Relaxed crystal structures

Y3Rh3Ga8 (Immm), relaxed in r2SCAN:
{"group": "Immm", "cell": {"a": 4.171, "b": 9.724, "c": 12.302}, "sites": [["Y", "2a", 0, 0, 0], ["Y", "4i", 0, 0, 0.3284], ["Rh", "2d", 0.5, 0, 0.5], ["Rh", "4h", 0, 0.2234, 0.5], ["Ga", "8l", 0, 0.2832, 0.122], ["Ga", "8l", 0, 0.3688, 0.3297]]}

Y3Co3Ga8 (Immm), relaxed in r2SCAN:
{"group": "Immm", "cell": {"a": 4.15, "b": 9.356, "c": 12.282}, "sites": [["Y", "2a", 0, 0, 0], ["Y", "4i", 0, 0, 0.3075], ["Co", "2d", 0.5, 0, 0.5], ["Co", "4h", 0, 0.1807, 0.5], ["Ga", "8l", 0, 0.2884, 0.1263], ["Ga", "8l", 0, 0.3623, 0.3457]]}

Pa3Ru3Ga8 (Immm), relaxed in r2SCAN:
{"group": "Immm", "cell": {"a": 4.198, "b": 9.927, "c": 12.011}, "sites": [["Pa", "2a", 0, 0, 0], ["Pa", "4i", 0, 0, 0.3402], ["Ru", "2d", 0.5, 0, 0.5], ["Ru", "4h", 0, 0.2105, 0.5], ["Ga", "8l", 0, 0.276, 0.1248], ["Ga", "8l", 0, 0.3734, 0.3309]]}

Pa3Ru6Ga5 (Immm), relaxed in r2SCAN:
{"group": "Immm", "cell": {"a": 4.102, "b": 9.209, "c": 12.771}, "sites": [["Pa", "2a", 0, 0, 0], ["Pa", "4i", 0, 0, 0.2871], ["Ga", "2d", 0.5, 0, 0.5], ["Ru", "4h", 0, 0.1824, 0.5], ["Ga", "8l", 0, 0.2764, 0.1236], ["Ru", "8l", 0, 0.3542, 0.3146]]}

Pa3Tc3Ga8 (Immm), relaxed in r2SCAN:
{"group": "Immm", "cell": {"a": 4.215, "b": 9.786, "c": 12.292}, "sites": [["Pa", "2a", 0, 0, 0], ["Pa", "4i", 0, 0, 0.3432], ["Tc", "2d", 0.5, 0, 0.5], ["Tc", "4h", 0, 0.2199, 0.5], ["Ga", "8l", 0, 0.2774, 0.1253], ["Ga", "8l", 0, 0.3718, 0.3286]]}

Y3Tc3Ga8 (Immm), relaxed in r2SCAN:
{"group": "Immm", "cell": {"a": 4.257, "b": 9.306, "c": 12.577}, "sites": [["Y", "2a", 0, 0, 0], ["Y", "4i", 0, 0, 0.2951], ["Tc", "2d", 0.5, 0, 0.5], ["Tc", "4h", 0, 0.1682, 0.5], ["Ga", "8l", 0, 0.2886, 0.1346], ["Ga", "8l", 0, 0.362, 0.3504]]}

Th3Tc3Ga8 (Immm), relaxed in r2SCAN:
{"group": "Immm", "cell": {"a": 4.401, "b": 9.413, "c": 12.745}, "sites": [["Th", "2a", 0, 0, 0], ["Th", "4i", 0, 0, 0.2975], ["Tc", "2d", 0.5, 0, 0.5], ["Tc", "4h", 0, 0.1671, 0.5], ["Ga", "8l", 0, 0.2852, 0.1293], ["Ga", "8l", 0, 0.3584, 0.3504]]}

Pa3Mo3Ga8 (Immm), relaxed in r2SCAN:
{"group": "Immm", "cell": {"a": 4.386, "b": 9.231, "c": 12.657}, "sites": [["Pa", "2a", 0, 0, 0], ["Pa", "4i", 0, 0, 0.2995], ["Mo", "2d", 0.5, 0, 0.5], ["Mo", "4h", 0, 0.171, 0.5], ["Ga", "8l", 0, 0.2827, 0.1368], ["Ga", "8l", 0, 0.3627, 0.3471]]}

Zr3V3Ga8 (Immm), relaxed in r2SCAN:
{"group": "Immm", "cell": {"a": 4.032, "b": 9.217, "c": 12.465}, "sites": [["Zr", "2a", 0, 0, 0], ["Zr", "4i", 0, 0, 0.2972], ["V", "2d", 0.5, 0, 0.5], ["V", "4h", 0, 0.17, 0.5], ["Ga", "8l", 0, 0.2914, 0.1355], ["Ga", "8l", 0, 0.3663, 0.3481]]}

Pa3Ni6Ga5 (Immm), relaxed in r2SCAN:
{"group": "Immm", "cell": {"a": 4.089, "b": 9.525, "c": 11.073}, "sites": [["Pa", "2a", 0, 0, 0], ["Pa", "4i", 0, 0, 0.2818], ["Ga", "2d", 0.5, 0, 0.5], ["Ni", "4h", 0, 0.1476, 0.5], ["Ga", "8l", 0, 0.2795, 0.1455], ["Ni", "8l", 0, 0.3667, 0.3668]]}

Pa3Co4Ni2Ga5 (Immm), relaxed in r2SCAN:
{"group": "Immm", "cell": {"a": 3.947, "b": 9.773, "c": 11.032}, "sites": [["Pa", "2a", 0, 0, 0], ["Pa", "4i", 0, 0, 0.2778], ["Ga", "2d", 0.5, 0, 0.5], ["Ni", "4h", 0, 0.153, 0.5], ["Ga", "8l", 0, 0.2806, 0.1458], ["Co", "8l", 0, 0.3674, 0.3671]]}
